Relaxed structures from a DFT study of a vacancy of S beside a vacancy of S in the same plane in free-standing monolayer SnS (puckered)

They can include metastable forms and reference structures, such as a clean host or a free molecule. Learned potentials proposed many of the starting structures, and made any amorphous part.

A slab (S48Sn50), relaxed in r2SCAN+rVV10:
98
Lattice="19.7938 0 0 0 21.7673 0 0 0 19" pbc="T T F"
Sn 0.192 21.456 7.655
Sn 4.003 17.332 7.999
Sn 19.772 17.284 7.999
Sn 3.795 0.031 8.117
Sn 11.901 0.071 8.147
Sn 7.827 0.159 8.131
Sn 7.741 4.213 8.134
Sn 3.343 4.811 8.072
Sn 7.932 8.637 8.145
Sn 7.989 13.044 8.107
Sn 11.884 13 8.127
Sn 15.807 13.01 8.124
Sn 19.786 13.033 8.09
Sn 4.012 13.055 8.086
Sn 15.859 17.422 8.104
Sn 7.929 17.457 8.084
Sn 11.904 17.52 8.121
Sn 15.975 0.091 8.21
Sn 11.911 4.299 8.213
Sn 11.898 8.572 8.184
Sn 15.864 8.619 8.195
Sn 19.748 8.725 8.183
Sn 3.99 8.808 8.172
Sn 16.075 4.353 8.333
S 2.018 19.673 8.263
S 5.731 2.539 8.448
S 2.005 15.599 8.441
S 5.884 6.953 8.527
S 2.003 11.335 8.546
S 6.012 11.326 8.544
S 6.033 15.611 8.502
S 17.747 15.571 8.499
S 13.868 15.735 8.531
S 9.922 15.786 8.517
S 9.888 20.133 8.511
S 17.953 20.066 8.539
S 5.795 20.17 8.47
S 9.86 2.588 8.596
S 13.923 6.833 8.63
S 9.883 6.857 8.572
S 9.944 11.242 8.554
S 13.817 11.255 8.567
S 17.807 11.281 8.561
S 13.968 20.144 8.553
S 13.984 2.642 8.656
S 17.864 6.936 8.672
S 18.19 2.65 8.814
S 2.023 7.073 8.756
Sn 0.854 3.457 9.23
Sn 0.786 0.854 10.313
S 19.773 17.668 10.533
S 3.978 17.764 10.54
S 3.437 0.462 10.601
S 3.798 4.768 10.594
S 0.004 13.492 10.61
S 4.011 13.498 10.609
S 8.01 13.507 10.629
S 11.875 13.544 10.643
S 15.792 13.452 10.646
S 15.922 17.915 10.635
S 7.855 17.977 10.596
S 11.907 17.962 10.64
S 7.783 0.455 10.671
S 11.894 0.451 10.688
S 7.788 4.684 10.668
S 11.873 4.73 10.743
S 11.881 9.025 10.705
S 7.921 9.09 10.674
S 15.826 9.147 10.712
S 0.039 9.188 10.699
S 4.023 9.261 10.688
S 15.973 0.468 10.754
Sn 1.947 19.459 10.809
Sn 5.588 2.21 10.938
S 15.951 4.766 10.859
Sn 5.848 6.455 11.037
Sn 2.004 15.241 10.997
Sn 6 15.24 11.029
Sn 17.799 15.213 11.036
Sn 9.929 15.293 11.042
Sn 17.94 19.55 11.041
Sn 5.859 19.651 10.99
Sn 9.876 19.708 11.027
Sn 9.802 2.128 11.116
Sn 9.826 6.418 11.094
Sn 9.914 10.796 11.081
Sn 13.827 10.842 11.098
Sn 6.017 10.937 11.088
Sn 17.81 10.905 11.103
Sn 2.017 10.974 11.087
Sn 13.86 15.252 11.05
Sn 13.907 19.662 11.074
Sn 13.902 2.151 11.162
S 0.102 4.922 11.174
Sn 13.869 6.464 11.167
Sn 17.857 6.61 11.223
Sn 17.919 2.199 11.328
Sn 2.034 6.641 11.345

A slab (S48Sn50), relaxed in HSE06:
98
Lattice="19.8228 0 0 0 22.1929 0 0 0 19" pbc="T T F"
Sn 0.167 21.828 7.652
Sn 3.13 5.034 7.999
Sn 7.774 4.227 8.149
Sn 19.787 17.59 8.088
Sn 4.001 17.656 8.097
Sn 3.764 22.171 8.145
Sn 11.917 0.013 8.232
Sn 7.804 0.17 8.2
Sn 7.955 8.822 8.204
Sn 4.011 9.013 8.231
Sn 4.014 13.316 8.185
Sn 7.994 13.304 8.214
Sn 11.887 13.273 8.242
Sn 15.81 13.268 8.24
Sn 19.804 13.294 8.195
Sn 15.87 17.729 8.207
Sn 7.936 17.805 8.192
Sn 11.914 17.861 8.249
Sn 15.991 0.042 8.283
Sn 11.935 4.365 8.278
Sn 11.892 8.74 8.261
Sn 15.837 8.82 8.283
Sn 19.721 8.956 8.255
S 1.994 20.068 8.263
S 5.845 2.471 8.401
Sn 16.077 4.447 8.398
S 5.9 7.157 8.496
S 2.005 15.913 8.491
S 5.794 20.58 8.505
S 9.893 2.63 8.601
S 9.89 7.013 8.585
S 9.943 11.517 8.62
S 13.818 11.515 8.635
S 17.824 11.525 8.614
S 2 11.593 8.583
S 6.013 11.57 8.584
S 17.765 15.876 8.559
S 6.026 15.958 8.57
S 13.882 16.046 8.612
S 9.925 16.122 8.595
S 17.964 20.44 8.568
S 9.934 20.505 8.572
S 13.992 20.519 8.616
S 14.02 2.719 8.679
S 13.91 7.011 8.66
S 17.852 7.151 8.691
S 18.189 2.741 8.84
S 2.001 7.281 8.776
Sn 0.788 3.579 9.231
Sn 0.802 0.942 10.242
S 3.781 4.879 10.479
S 3.401 0.477 10.614
S 19.805 18.021 10.607
S 3.949 18.171 10.623
S 7.81 0.468 10.744
S 7.771 4.775 10.671
S 7.927 9.284 10.732
S 4.019 9.457 10.745
S 0.003 13.77 10.71
S 4.012 13.778 10.702
S 7.995 13.803 10.729
S 15.951 18.266 10.73
S 7.855 18.362 10.694
S 11.929 0.48 10.761
S 16.011 0.481 10.814
S 11.876 4.837 10.798
S 11.873 9.227 10.776
S 0.033 9.393 10.764
S 15.828 9.353 10.799
S 15.815 13.724 10.756
S 11.877 13.84 10.753
S 11.937 18.309 10.765
Sn 1.928 19.851 10.81
Sn 5.617 2.223 10.883
S 15.956 4.921 10.908
Sn 5.827 6.547 10.973
Sn 2.001 15.527 11.039
Sn 5.856 20.044 11.02
Sn 9.836 2.152 11.119
Sn 9.811 6.511 11.091
Sn 9.909 10.991 11.132
Sn 6.021 11.126 11.117
Sn 17.823 11.109 11.146
Sn 2.015 11.178 11.113
Sn 5.994 15.529 11.085
Sn 13.874 15.537 11.121
Sn 17.819 15.491 11.089
Sn 9.926 15.59 11.109
Sn 17.97 19.903 11.066
Sn 13.94 20.017 11.131
Sn 9.898 20.084 11.073
Sn 13.951 2.177 11.176
S 0.089 5.044 11.184
Sn 13.865 6.589 11.19
Sn 17.866 6.751 11.233
Sn 13.818 11.041 11.152
Sn 17.986 2.203 11.348
Sn 2.056 6.714 11.348

A slab (S48Sn50, charge +2), relaxed in HSE06:
98
Lattice="19.8228 0 0 0 22.1929 0 0 0 19" pbc="T T F"
Sn 4.148 0.127 7.789
Sn 19.648 0.121 7.791
S 1.986 2.725 7.876
Sn 3.987 4.466 7.867
Sn 19.807 4.465 7.87
Sn 7.962 4.412 8.065
Sn 15.835 4.413 8.069
Sn 11.899 4.477 8.109
Sn 3.977 8.879 8.053
Sn 7.924 8.88 8.143
Sn 15.873 8.88 8.147
Sn 19.818 8.88 8.056
Sn 8.007 0.064 8.174
Sn 15.789 0.066 8.176
Sn 11.898 8.766 8.228
Sn 3.982 13.256 8.157
Sn 7.979 13.275 8.24
Sn 15.817 13.275 8.243
Sn 19.812 13.256 8.159
Sn 0.002 17.665 8.152
Sn 3.969 17.666 8.15
Sn 11.899 22.143 8.175
S 5.896 2.625 8.32
S 17.901 2.625 8.326
Sn 11.899 13.306 8.276
Sn 7.918 17.79 8.266
Sn 11.899 17.806 8.3
Sn 15.878 17.79 8.268
S 1.987 20.828 8.348
S 1.986 7.143 8.38
S 9.949 2.727 8.526
S 13.848 2.727 8.529
S 9.851 7.032 8.533
S 13.945 7.032 8.535
S 5.973 7.133 8.455
S 17.824 7.133 8.459
S 1.986 11.528 8.528
S 5.991 11.546 8.567
S 9.971 11.523 8.644
S 13.825 11.522 8.647
S 17.804 11.546 8.571
S 1.986 15.959 8.563
S 5.936 15.999 8.613
S 17.859 15.998 8.616
S 9.896 20.445 8.637
S 13.901 20.446 8.639
S 5.921 20.625 8.599
S 17.874 20.625 8.603
S 9.883 16.092 8.697
S 13.913 16.091 8.699
Sn 1.99 1.069 9.851
S 0.06 4.839 10.424
S 3.914 4.838 10.421
S 7.75 4.702 10.634
S 16.045 4.703 10.638
S 0.001 9.282 10.604
S 3.973 9.282 10.601
S 11.898 0.479 10.688
S 7.935 0.644 10.682
S 15.861 0.644 10.685
S 11.897 4.968 10.666
S 7.935 9.295 10.691
S 15.86 9.295 10.695
S 0.011 13.714 10.698
S 3.962 13.714 10.696
S 0.077 18.316 10.655
S 3.896 18.317 10.654
S 11.897 9.119 10.782
S 7.936 13.756 10.772
S 11.897 13.834 10.802
S 15.859 13.756 10.775
S 7.826 18.343 10.797
S 11.897 18.304 10.833
S 15.969 18.343 10.799
Sn 6.044 2.519 10.866
Sn 17.749 2.521 10.871
Sn 1.987 6.58 10.898
Sn 1.986 20.018 10.892
Sn 5.813 6.583 10.96
Sn 9.89 6.635 11.049
Sn 17.983 6.584 10.964
Sn 9.968 2.267 11.075
Sn 13.827 2.267 11.078
Sn 13.904 6.637 11.051
Sn 1.988 11 11.051
Sn 5.927 11.02 11.089
Sn 9.913 10.972 11.149
Sn 17.869 11.02 11.093
Sn 1.987 15.433 11.099
Sn 5.933 15.447 11.137
Sn 17.863 15.447 11.14
Sn 5.892 20.057 11.108
Sn 17.904 20.055 11.112
Sn 13.881 10.972 11.151
Sn 9.901 15.527 11.208
Sn 13.893 15.526 11.211
Sn 9.901 20.036 11.179
Sn 13.893 20.036 11.18

A slab (S48Sn50, charge +2), relaxed in HSE06:
98
Lattice="19.8228 0 0 0 22.1929 0 0 0 19" pbc="T T F"
Sn 4.115 0.023 7.612
Sn 19.772 4.51 7.858
Sn 15.808 4.463 7.96
Sn 15.82 22.115 7.987
Sn 8.008 0.112 8.145
Sn 19.648 0.348 8.078
Sn 3.946 4.236 8.105
Sn 12.014 4.515 8.086
Sn 3.956 8.813 8.138
Sn 0.047 8.855 8.078
Sn 15.965 8.956 8.096
Sn 0.05 13.292 8.139
Sn 0.013 17.626 8.11
Sn 11.923 22.156 8.089
S 1.836 2.682 8.196
S 17.809 2.699 8.171
Sn 8.092 4.596 8.165
Sn 7.863 8.763 8.19
Sn 12.018 8.992 8.183
Sn 3.992 13.24 8.164
Sn 15.819 13.237 8.186
Sn 7.891 13.273 8.203
Sn 11.815 13.317 8.217
Sn 3.925 17.695 8.163
Sn 7.906 17.807 8.187
Sn 11.878 17.784 8.196
Sn 15.865 17.78 8.166
S 13.911 2.696 8.442
S 17.915 20.527 8.427
S 10.032 2.84 8.506
S 9.656 6.781 8.539
S 1.975 7.066 8.459
S 17.861 7.159 8.469
S 13.953 7.27 8.49
S 13.694 11.386 8.545
S 17.84 11.596 8.536
S 17.838 15.951 8.537
S 13.873 20.379 8.5
S 9.903 20.477 8.547
S 5.959 20.593 8.462
S 5.375 2.063 8.65
S 5.909 7.067 8.567
S 2.005 11.543 8.562
S 5.958 11.496 8.592
S 9.891 11.575 8.609
S 1.999 15.923 8.559
S 5.897 16.069 8.588
S 9.854 16.066 8.619
S 13.902 16.067 8.589
S 2.186 21.477 9.296
S 19.795 4.775 10.43
S 15.952 0.456 10.494
Sn 1.477 1.584 10.496
S 15.924 4.855 10.499
S 11.974 0.492 10.601
S 3.854 4.766 10.622
S 12.041 5.029 10.633
S 0.01 9.319 10.613
S 0.073 18.289 10.598
S 8.055 0.61 10.673
Sn 18.057 2.133 10.657
S 7.568 4.453 10.681
S 11.72 9.086 10.728
S 3.94 9.252 10.679
S 7.918 9.279 10.719
S 15.897 9.399 10.655
S 3.975 13.743 10.701
S 15.774 13.674 10.705
S 7.894 13.789 10.728
S 11.878 13.841 10.735
S 19.821 13.751 10.683
S 3.924 18.316 10.676
S 11.895 18.274 10.722
S 15.963 18.316 10.69
S 7.833 18.394 10.717
Sn 17.88 20.08 10.941
Sn 14.015 2.206 10.97
Sn 10.073 2.294 11.037
Sn 1.916 6.512 10.975
Sn 17.908 6.54 10.97
Sn 14.063 6.671 11.018
Sn 5.905 20.105 10.99
Sn 6.068 2.305 11.124
Sn 5.817 6.443 11.078
Sn 10.119 6.766 11.054
Sn 1.994 11.004 11.09
Sn 5.903 10.989 11.116
Sn 9.838 11.007 11.124
Sn 13.904 11.021 11.073
Sn 17.919 11.089 11.075
Sn 17.812 15.433 11.065
Sn 1.993 15.451 11.097
Sn 5.918 15.493 11.125
Sn 9.873 15.544 11.133
Sn 13.853 15.549 11.104
Sn 13.905 20.013 11.053
Sn 9.932 20.06 11.089
Sn 1.987 19.841 11.388

A slab (S48Sn50, charge +1, net moment 1 μB), relaxed in HSE06:
98
Lattice="19.8228 0 0 0 22.1929 0 0 0 19" pbc="T T F"
Sn 0.092 22.091 7.8
Sn 3.865 22.098 7.81
S 1.979 2.888 7.943
Sn 3.986 4.532 7.87
Sn 19.798 4.534 7.865
Sn 7.908 4.38 8.036
Sn 15.878 4.378 8.032
S 1.98 20.18 8.013
Sn 7.898 0.043 8.118
Sn 15.885 0.039 8.113
Sn 11.894 4.456 8.08
Sn 3.981 8.918 8.09
Sn 19.804 8.918 8.089
Sn 3.997 17.63 8.083
Sn 19.789 17.626 8.08
Sn 11.892 22.128 8.114
Sn 11.894 8.776 8.249
Sn 7.941 8.906 8.167
Sn 15.845 8.908 8.165
Sn 3.988 13.278 8.175
Sn 19.799 13.278 8.173
Sn 15.874 17.749 8.241
Sn 7.909 17.751 8.245
S 5.861 2.62 8.274
S 17.925 2.62 8.262
Sn 7.984 13.296 8.276
Sn 11.892 13.302 8.292
Sn 15.8 13.297 8.274
Sn 11.891 17.81 8.277
S 1.981 7.181 8.393
S 9.926 2.709 8.46
S 13.862 2.706 8.457
S 9.851 7.037 8.523
S 13.937 7.039 8.523
S 5.982 7.182 8.474
S 17.803 7.184 8.473
S 1.982 11.548 8.544
S 1.983 15.946 8.498
S 5.996 11.561 8.587
S 17.79 11.563 8.584
S 5.99 15.918 8.611
S 17.794 15.915 8.606
S 9.862 20.45 8.567
S 13.922 20.449 8.564
S 5.84 20.584 8.561
S 17.941 20.575 8.551
S 9.977 11.521 8.669
S 13.806 11.52 8.667
S 9.893 16.08 8.684
S 13.89 16.079 8.682
Sn 1.97 1.176 9.877
S 0.03 4.889 10.429
S 3.932 4.889 10.433
S 11.895 0.468 10.62
S 7.892 0.622 10.625
S 15.902 0.618 10.619
S 7.743 4.689 10.608
S 16.046 4.685 10.604
S 11.898 4.923 10.636
S 3.969 9.309 10.634
S 19.815 9.31 10.632
S 0.054 18.23 10.589
S 3.906 18.235 10.593
Sn 1.978 20.019 10.561
S 7.943 9.311 10.715
S 15.844 9.315 10.713
S 0.005 13.742 10.702
S 3.957 13.741 10.704
Sn 5.979 2.482 10.797
Sn 17.821 2.473 10.785
S 11.892 9.108 10.8
S 7.962 13.745 10.809
S 15.822 13.745 10.806
S 11.892 13.847 10.813
S 7.826 18.332 10.76
S 11.893 18.333 10.793
S 15.959 18.33 10.756
Sn 1.981 6.603 10.904
Sn 9.937 2.238 10.999
Sn 13.857 2.235 10.996
Sn 5.842 6.594 10.969
Sn 9.878 6.585 11.022
Sn 13.921 6.579 11.021
Sn 17.944 6.593 10.967
Sn 1.981 15.497 11.049
Sn 17.947 20.004 11.05
Sn 1.981 11.036 11.062
Sn 5.937 11.039 11.102
Sn 17.849 11.043 11.1
Sn 5.945 15.461 11.129
Sn 17.839 15.462 11.125
Sn 5.839 20.006 11.058
Sn 9.878 20.058 11.102
Sn 13.909 20.057 11.1
Sn 9.93 10.972 11.168
Sn 13.857 10.973 11.167
Sn 9.902 15.543 11.2
Sn 13.883 15.543 11.198

A slab (S48Sn50, charge +1, net moment 1 μB), relaxed in HSE06:
98
Lattice="19.8228 0 0 0 22.1929 0 0 0 19" pbc="T T F"
Sn 4.065 22.176 7.607
Sn 19.743 4.558 7.86
Sn 15.809 22.133 7.938
Sn 15.778 4.522 7.979
Sn 0.541 18.014 7.976
Sn 8.007 0.11 8.129
Sn 19.625 0.404 8.062
S 17.783 2.743 8.148
Sn 3.932 4.24 8.119
Sn 11.975 4.561 8.138
Sn 0.042 8.894 8.091
Sn 15.94 9.037 8.141
Sn 0.112 13.351 8.115
Sn 15.889 17.622 8.112
Sn 3.862 17.782 8.088
Sn 11.93 22.165 8.082
S 1.804 2.728 8.18
Sn 8.002 4.519 8.213
Sn 3.953 8.82 8.193
Sn 4.025 13.271 8.198
Sn 15.961 13.456 8.171
Sn 7.877 17.747 8.197
Sn 11.845 17.748 8.201
Sn 7.844 8.685 8.273
Sn 11.976 9.043 8.28
Sn 11.776 13.199 8.277
Sn 7.876 13.278 8.301
S 17.923 20.57 8.332
S 13.893 2.737 8.433
S 13.879 20.376 8.436
S 5.957 20.596 8.429
S 10.024 2.835 8.521
S 1.96 7.082 8.463
S 17.845 7.215 8.475
S 13.968 7.326 8.539
S 17.913 11.69 8.52
S 17.573 15.588 8.466
S 2.078 15.915 8.477
S 9.916 20.493 8.527
S 5.317 2.023 8.621
S 9.524 6.641 8.631
S 5.855 7.025 8.621
S 13.535 11.227 8.633
S 2.036 11.563 8.576
S 5.936 16.038 8.619
S 13.845 16.022 8.589
S 5.953 11.495 8.655
S 9.826 11.517 8.712
S 9.846 16.041 8.661
S 2.158 21.537 9.334
S 15.951 0.459 10.445
S 19.761 4.803 10.427
Sn 1.446 1.651 10.492
S 15.915 4.882 10.513
S 0.138 18.335 10.49
S 11.987 0.49 10.596
Sn 18.028 2.153 10.628
S 3.792 4.729 10.641
S 0.028 9.339 10.619
S 16.022 18.287 10.606
S 3.918 18.364 10.614
S 8.045 0.582 10.659
S 7.451 4.318 10.723
S 12.054 5.025 10.681
S 3.917 9.25 10.73
S 15.965 9.493 10.69
S 0.04 13.836 10.658
S 3.973 13.782 10.727
S 11.911 18.287 10.712
S 7.836 18.424 10.714
S 11.57 8.906 10.813
S 7.843 9.215 10.802
S 15.631 13.517 10.75
S 7.893 13.775 10.825
S 11.84 13.817 10.789
Sn 17.914 20.076 10.832
Sn 14.017 2.215 10.947
Sn 10.06 2.277 11.035
Sn 1.89 6.519 10.972
Sn 17.883 6.582 10.965
Sn 14.04 6.706 11.044
Sn 17.985 11.153 11.049
Sn 17.766 15.382 10.977
Sn 2.031 15.554 11.027
Sn 13.954 19.994 10.974
Sn 5.905 20.13 10.955
Sn 5.978 2.184 11.105
Sn 5.779 6.361 11.121
Sn 10.064 6.715 11.14
Sn 2.003 11.038 11.093
Sn 14.037 11.209 11.125
Sn 5.931 15.526 11.134
Sn 13.804 15.509 11.104
Sn 9.938 20.074 11.064
Sn 9.813 10.884 11.214
Sn 5.887 10.972 11.167
Sn 9.851 15.53 11.174
Sn 2.005 19.869 11.393

A slab (S48Sn50, charge +1, net moment 1 μB), relaxed in HSE06:
98
Lattice="19.8228 0 0 0 22.1929 0 0 0 19" pbc="T T F"
Sn 0.304 0.008 7.611
Sn 7.943 0.023 7.997
Sn 3.95 17.676 7.976
Sn 11.876 0.015 8.145
Sn 11.976 4.395 8.149
Sn 8.061 4.509 8.084
Sn 4.158 4.826 8.132
Sn 7.987 8.846 8.131
Sn 3.948 13.238 8.099
Sn 11.886 13.224 8.139
Sn 19.798 13.226 8.149
Sn 7.922 13.296 8.114
Sn 19.724 17.632 8.13
Sn 7.908 17.777 8.115
Sn 11.882 17.815 8.134
S 1.987 20.309 8.081
Sn 11.993 8.84 8.175
Sn 15.934 8.761 8.224
Sn 19.785 8.801 8.236
Sn 3.858 8.875 8.188
Sn 15.844 13.243 8.168
Sn 15.886 17.702 8.152
Sn 3.927 0.007 8.27
Sn 15.775 0.179 8.321
S 5.962 2.891 8.312
Sn 15.973 4.431 8.305
S 5.915 20.477 8.293
S 1.92 15.993 8.441
S 9.953 2.699 8.493
S 5.829 6.993 8.475
S 9.946 7.128 8.519
S 5.956 11.547 8.497
S 9.877 11.489 8.498
S 17.778 15.862 8.52
S 5.928 15.993 8.473
S 9.9 16.059 8.495
S 13.9 16.07 8.528
S 9.88 20.467 8.473
S 13.884 20.49 8.529
S 13.957 2.64 8.61
S 17.934 2.628 8.58
Sn 0.381 3.909 8.648
S 13.929 7.064 8.612
S 1.974 11.501 8.553
S 13.847 11.495 8.563
S 17.819 11.527 8.598
S 17.882 7.004 8.66
S 1.949 7.125 8.665
S 18.272 21.274 9.241
S 1.292 1.514 9.499
S 7.837 0.533 10.511
S 3.891 18.316 10.493
S 7.929 4.901 10.635
S 7.882 9.251 10.638
S 3.957 13.767 10.606
S 7.926 13.81 10.631
S 11.863 13.79 10.646
S 19.791 18.094 10.648
S 7.831 18.307 10.634
Sn 2.009 20.057 10.595
S 11.859 0.464 10.675
S 3.931 4.835 10.663
S 11.897 4.883 10.667
S 3.99 9.344 10.699
S 11.88 9.305 10.699
S 15.862 9.306 10.739
S 15.801 13.741 10.69
S 0.012 13.759 10.671
S 11.863 18.288 10.65
S 15.947 18.325 10.656
S 15.726 0.466 10.841
Sn 18.29 1.3 10.776
Sn 5.886 2.341 10.794
S 15.881 4.832 10.825
S 19.816 9.334 10.754
Sn 5.844 20.108 10.805
Sn 9.861 2.194 11.016
S 0.052 4.806 10.996
Sn 5.923 6.596 11.048
Sn 9.888 11.011 11.028
Sn 5.949 11.08 11.028
Sn 1.981 15.507 10.995
Sn 5.936 15.517 10.996
Sn 13.85 15.497 11.049
Sn 9.896 15.569 11.011
Sn 9.856 20.005 11.012
Sn 9.932 6.636 11.052
Sn 13.91 6.585 11.142
Sn 13.882 11.047 11.095
Sn 17.829 11.048 11.133
Sn 1.98 11.071 11.093
Sn 17.829 15.461 11.057
Sn 13.864 20.048 11.055
Sn 3.182 0.74 11.174
Sn 13.824 2.252 11.162
Sn 17.881 6.547 11.199
Sn 1.977 6.585 11.202
Sn 17.964 19.747 11.389

A slab (S48Sn50), relaxed in HSE06:
98
Lattice="19.8228 0 0 0 22.1929 0 0 0 19" pbc="T T F"
Sn 3.767 22.068 7.727
Sn 0.244 22.055 7.788
S 1.947 2.913 7.882
Sn 3.994 4.462 7.853
Sn 19.775 4.567 7.931
S 1.939 20.001 7.922
Sn 15.823 4.386 8.129
Sn 3.997 17.573 8.079
Sn 19.777 17.604 8.102
Sn 15.912 0.053 8.166
Sn 11.771 4.399 8.228
Sn 3.992 8.904 8.228
Sn 19.805 8.903 8.225
Sn 11.893 22.074 8.162
Sn 7.859 22.162 8.231
S 17.911 2.657 8.333
Sn 7.763 4.258 8.277
Sn 7.93 8.886 8.301
Sn 15.788 8.898 8.288
Sn 19.787 13.241 8.254
Sn 3.981 13.264 8.266
Sn 15.904 17.673 8.259
Sn 7.89 17.771 8.287
Sn 11.911 17.804 8.321
Sn 11.862 8.779 8.351
Sn 7.982 13.3 8.373
Sn 11.872 13.308 8.388
Sn 15.816 13.301 8.364
S 5.687 2.513 8.53
S 13.81 2.702 8.526
S 2.011 7.142 8.517
S 1.956 15.907 8.514
S 9.91 20.334 8.538
S 5.757 20.537 8.526
S 9.81 2.625 8.616
S 13.892 7.005 8.632
S 9.854 7.07 8.65
S 5.962 7.166 8.622
S 17.768 7.194 8.57
S 1.976 11.525 8.641
S 6 15.877 8.646
S 13.952 20.442 8.586
S 18.005 20.642 8.587
S 17.806 11.497 8.67
S 5.99 11.564 8.69
S 17.801 15.853 8.673
S 13.939 15.991 8.678
S 9.873 16.103 8.722
S 9.965 11.505 8.781
S 13.805 11.562 8.761
Sn 2.019 1.23 9.874
Sn 2.03 20.012 10.449
S 3.932 4.786 10.467
S 0.002 4.895 10.507
S 0.059 18.239 10.601
S 3.893 18.174 10.572
S 7.942 0.225 10.744
S 11.87 0.402 10.674
S 15.882 0.624 10.668
S 16.005 4.671 10.699
S 7.816 4.787 10.772
S 11.831 4.858 10.764
S 0.006 9.264 10.763
S 3.963 9.332 10.76
S 7.919 9.3 10.847
S 15.816 9.316 10.826
S 0.005 13.726 10.772
S 3.941 13.757 10.78
S 11.967 18.247 10.811
S 15.989 18.304 10.753
S 7.761 18.38 10.79
Sn 4.709 2.21 10.885
Sn 17.776 2.478 10.853
S 11.917 9.159 10.889
S 15.841 13.725 10.89
S 7.964 13.778 10.891
S 11.876 13.899 10.893
Sn 1.947 6.564 11.005
Sn 5.768 20.052 11.022
Sn 9.766 2.02 11.127
Sn 13.791 2.196 11.052
Sn 5.875 6.525 11.101
Sn 13.818 6.54 11.12
Sn 17.892 6.583 11.053
Sn 1.965 15.523 11.072
Sn 13.897 19.987 11.117
Sn 17.958 19.988 11.065
Sn 9.766 20.16 11.098
Sn 9.789 6.537 11.16
Sn 1.975 11.042 11.16
Sn 17.837 11.025 11.182
Sn 5.931 11.055 11.204
Sn 17.839 15.442 11.191
Sn 5.935 15.49 11.168
Sn 9.897 15.611 11.241
Sn 13.883 15.598 11.21
Sn 9.927 10.959 11.273
Sn 13.846 11.01 11.259

A slab (S48Sn50), relaxed in HSE06:
98
Lattice="19.8228 0 0 0 22.1929 0 0 0 19" pbc="T T F"
Sn 0.178 22.106 7.736
Sn 3.691 22.092 7.801
S 1.992 2.948 7.888
Sn 19.769 4.498 7.862
Sn 3.986 4.6 7.936
S 1.999 20.031 7.926
Sn 7.938 4.418 8.138
Sn 3.985 17.639 8.091
Sn 19.763 17.614 8.076
Sn 15.905 0.009 8.249
Sn 7.847 0.089 8.177
Sn 11.989 4.43 8.239
Sn 3.955 8.934 8.216
Sn 19.767 8.936 8.224
Sn 3.973 13.275 8.235
Sn 7.861 17.711 8.25
Sn 11.869 22.115 8.175
S 5.847 2.689 8.346
Sn 15.997 4.291 8.291
Sn 11.901 8.808 8.346
Sn 7.975 8.929 8.277
Sn 15.831 8.915 8.299
Sn 7.948 13.334 8.344
Sn 19.779 13.299 8.253
Sn 11.854 17.846 8.318
Sn 15.874 17.806 8.285
Sn 11.892 13.341 8.372
Sn 15.78 13.333 8.364
S 18.076 2.549 8.537
S 9.95 2.734 8.54
S 1.927 7.175 8.517
S 1.981 15.945 8.503
S 13.853 20.375 8.545
S 18.013 20.579 8.546
S 13.95 2.656 8.634
S 9.871 7.036 8.63
S 5.994 7.227 8.564
S 17.8 7.197 8.626
S 5.957 11.532 8.65
S 1.961 11.559 8.625
S 17.761 15.914 8.642
S 9.809 20.479 8.592
S 5.755 20.678 8.596
S 13.909 7.098 8.653
S 9.96 11.594 8.744
S 17.77 11.598 8.681
S 5.964 15.887 8.655
S 9.827 16.031 8.666
S 13.888 16.14 8.714
S 13.798 11.538 8.77
Sn 1.926 1.272 9.888
S 0.009 4.822 10.477
S 3.938 4.935 10.51
Sn 1.918 20.038 10.452
S 0.049 18.206 10.573
S 3.885 18.262 10.594
S 11.888 0.432 10.689
S 7.874 0.659 10.68
S 7.755 4.71 10.705
S 7.774 18.33 10.747
S 15.822 0.261 10.762
S 15.946 4.825 10.786
S 11.929 4.898 10.773
S 3.935 9.305 10.752
S 15.842 9.339 10.844
S 7.945 9.355 10.813
S 19.8 9.372 10.754
S -0.002 13.789 10.768
S 3.935 13.759 10.752
S 11.797 18.28 10.811
S 15.997 18.406 10.79
Sn 19.057 2.241 10.891
Sn 5.981 2.517 10.866
S 11.844 9.196 10.883
S 7.923 13.756 10.87
S 15.797 13.81 10.882
S 11.885 13.93 10.878
Sn 1.992 6.603 11.005
Sn 17.991 20.074 11.038
Sn 13.993 2.05 11.144
Sn 9.966 2.227 11.066
Sn 5.871 6.626 11.05
Sn 9.942 6.582 11.12
Sn 17.888 6.562 11.107
Sn 1.966 11.084 11.146
Sn 1.976 15.555 11.06
Sn 5.805 20.012 11.07
Sn 9.863 20.017 11.121
Sn 13.993 20.189 11.104
Sn 13.97 6.577 11.166
Sn 5.925 11.068 11.164
Sn 9.914 11.05 11.244
Sn 17.83 11.095 11.196
Sn 5.926 15.474 11.173
Sn 17.827 15.522 11.161
Sn 9.879 15.63 11.196
Sn 13.864 15.642 11.231
Sn 13.833 10.998 11.264
